Relaxed structures from a DFT study of Ga on Si's site next to a vacancy of Si in Si (Fd-3m)

They can include metastable forms, forms that only their symmetry keeps from distorting, and reference structures, such as a clean host or a free molecule. Many lattices were held, and may come from another functional. Learned potentials proposed many of the starting structures, and made any amorphous part.

A supercell with the defect (1 Ga and 214 Si atoms, charge -1), relaxed in HSE06:
215
Lattice="16.3327 0 0 0 0 16.3327 0 -16.3327 0" pbc="T T T"
Si 0.683 -15.662 0.683
Si 6.13 -15.656 0.674
Si 11.577 -15.662 0.686
Si 3.403 -12.94 0.667
Si 8.849 -12.931 0.678
Si 14.295 -12.948 0.692
Si 0.681 -10.19 0.687
Si 6.123 -10.206 0.676
Si 11.569 -10.21 0.685
Si 3.397 -7.466 0.679
Si 8.844 -7.484 0.682
Si 14.29 -7.478 0.697
Si 0.679 -4.755 0.686
Si 6.116 -4.754 0.679
Si 11.569 -4.758 0.693
Si 3.398 -2.041 0.681
Si 8.845 -2.044 0.682
Si 14.295 -2.044 0.688
Si 4.767 -14.295 2.035
Si 10.214 -14.292 2.038
Si 2.044 -11.57 2.026
Si 7.488 -11.566 2.039
Si 12.934 -11.573 2.042
Si 4.764 -8.835 2.033
Si 10.21 -8.843 2.045
Si 7.488 -6.115 2.039
Si 7.483 -0.682 2.044
Si 15.659 -14.308 2.059
Si 15.657 -8.824 2.059
Si 2.043 -6.105 2.055
Si 12.936 -6.108 2.063
Si 4.76 -3.395 2.051
Si 10.231 -3.394 2.071
Si 15.661 -3.393 2.059
Si 2.043 -0.682 2.054
Si 12.944 -0.684 2.062
Si 8.853 -15.656 3.396
Si 14.312 -15.677 3.44
Si 3.408 -15.644 3.406
Si 0.689 -12.925 3.396
Si 6.13 -12.931 3.397
Si 11.575 -12.934 3.404
Si 3.407 -10.209 3.385
Si 8.85 -10.206 3.404
Si 14.292 -10.197 3.397
Si 0.685 -7.457 3.43
Si 6.128 -7.478 3.399
Si 11.569 -7.477 3.409
Si 8.847 -4.754 3.411
Si 3.397 -4.743 3.426
Si 14.307 -4.749 3.436
Si 0.688 -2.039 3.433
Si 6.111 -2.028 3.416
Si 11.628 -2.048 3.464
Si 15.655 -11.557 4.746
Si 2.048 -14.278 4.762
Si 7.492 -14.295 4.76
Si 12.939 -14.296 4.767
Si 4.772 -11.559 4.754
Si 10.214 -11.57 4.765
Si 2.045 -8.856 4.752
Si 7.494 -8.835 4.763
Si 12.933 -8.84 4.765
Si 4.765 -6.12 4.762
Si 10.22 -6.105 4.773
Si 15.665 -6.088 4.815
Si 2.057 -3.375 4.814
Si 7.476 -3.395 4.767
Si 4.738 -0.68 4.789
Si 10.211 -0.685 4.763
Si 15.699 -0.676 4.833
Si 13.044 -3.38 4.88
Si 11.582 -15.674 6.117
Si 6.121 -15.644 6.12
Si 3.414 -12.918 6.113
Si 8.86 -12.94 6.124
Si 14.298 -12.91 6.106
Si 0.683 -10.209 6.12
Si 6.141 -10.209 6.12
Si 11.568 -10.199 6.127
Si 3.421 -7.515 6.106
Si 8.847 -7.466 6.129
Si 14.296 -7.482 6.133
Si 11.596 -4.751 6.143
Si 6.101 -4.743 6.13
Si 8.846 -2.041 6.129
Si 0.759 -15.652 6.163
Si 0.713 -4.734 6.204
Si 3.325 -1.949 6.202
Si 14.494 -2.062 6.33
Si 15.675 -14.263 7.438
Si 4.765 -14.278 7.479
Si 10.22 -14.309 7.485
Si 2.046 -11.568 7.481
Si 7.501 -11.57 7.483
Si 12.928 -11.569 7.481
Si 4.775 -8.856 7.482
Si 15.651 -8.855 7.486
Si 10.21 -8.831 7.487
Si 2.061 -6.175 7.466
Si 7.471 -6.105 7.484
Si 12.949 -6.119 7.499
Si 4.713 -3.375 7.47
Si 10.215 -3.396 7.493
Si 7.473 -0.682 7.484
Si 12.953 -0.693 7.483
Si 1.861 -0.76 7.667
Si 15.963 -3.404 7.862
Si 3.364 -15.652 8.768
Si 8.844 -15.662 8.844
Si 14.281 -15.597 8.762
Si 0.682 -12.924 8.845
Si 6.131 -12.925 8.838
Si 11.561 -12.925 8.845
Si 3.407 -10.209 8.844
Si 8.84 -10.19 8.846
Si 14.285 -10.211 8.848
Si 6.096 -7.457 8.842
Si 8.84 -4.755 8.848
Si 3.322 -4.733 8.814
Si 6.094 -2.039 8.839
Si 0.676 -7.499 8.851
Si 11.573 -7.478 8.856
Si 14.328 -4.784 8.882
Si 11.587 -2.046 8.857
Si 1.664 -3.402 9.896
Si 2.089 -14.263 10.185
Si 7.468 -14.308 10.201
Si 12.937 -14.284 10.195
Si 4.781 -11.557 10.204
Si 10.187 -11.572 10.206
Si 15.653 -11.567 10.207
Si 2.04 -8.855 10.208
Si 12.91 -8.867 10.213
Si 7.468 -8.824 10.203
Si 15.616 -6.193 10.243
Si 4.712 -6.088 10.195
Si 10.192 -6.128 10.21
Si 7.467 -3.393 10.198
Si 12.92 -3.445 10.215
Si 4.694 -0.675 10.161
Si 10.211 -0.687 10.206
Ga 15.57 -0.545 10.29
Si 3.196 -2.062 11.365
Si 6.087 -15.677 11.548
Si 0.644 -4.783 11.531
Si 11.585 -15.662 11.558
Si 0.765 -15.597 11.579
Si 3.421 -12.91 11.562
Si 8.835 -12.949 11.564
Si 14.293 -12.929 11.567
Si 0.679 -10.212 11.574
Si 6.129 -10.197 11.567
Si 11.549 -10.221 11.574
Si 3.394 -7.482 11.563
Si 8.829 -7.478 11.57
Si 14.263 -7.534 11.596
Si 11.551 -4.781 11.575
Si 6.091 -4.748 11.552
Si 14.296 -2.124 11.564
Si 8.839 -2.044 11.565
Si 4.646 -3.38 12.816
Si 4.76 -14.296 12.921
Si 10.212 -14.305 12.922
Si 15.665 -14.284 12.923
Si 2.046 -11.569 12.932
Si 7.485 -11.573 12.925
Si 12.925 -11.575 12.934
Si 15.646 -8.867 12.949
Si 4.761 -8.84 12.927
Si 10.195 -8.844 12.931
Si 2.028 -6.118 12.91
Si 7.463 -6.108 12.924
Si 12.92 -6.136 12.939
Si 10.201 -3.403 12.931
Si 15.644 -3.445 12.94
Si 2.044 -0.693 12.906
Si 7.465 -0.684 12.916
Si 12.95 -0.701 12.91
Si 6.062 -2.048 14.231
Si 3.41 -15.674 14.278
Si 8.841 -15.662 14.283
Si 14.302 -15.661 14.274
Si 0.682 -12.925 14.299
Si 6.123 -12.934 14.284
Si 11.567 -12.942 14.292
Si 3.4 -10.199 14.291
Si 8.842 -10.21 14.29
Si 14.285 -10.221 14.31
Si 0.671 -7.478 14.286
Si 6.117 -7.477 14.29
Si 11.558 -7.488 14.301
Si 3.383 -4.751 14.264
Si 8.834 -4.758 14.291
Si 14.285 -4.781 14.308
Si 0.67 -2.046 14.272
Si 11.572 -2.042 14.287
Si 2.041 -14.309 15.64
Si 7.488 -14.292 15.646
Si 12.937 -14.305 15.647
Si 4.762 -11.57 15.646
Si 2.04 -8.831 15.65
Si 7.482 -8.843 15.649
Si 4.754 -6.105 15.64
Si 2.034 -3.396 15.644
Si 7.455 -3.394 15.628
Si 4.764 -0.685 15.649
Si 15.653 -0.687 15.649
Si 10.209 -11.571 15.65
Si 15.654 -11.572 15.673
Si 12.928 -8.844 15.664
Si 10.201 -6.118 15.659
Si 15.65 -6.128 15.667
Si 12.929 -3.403 15.658
Si 10.208 -0.684 15.652
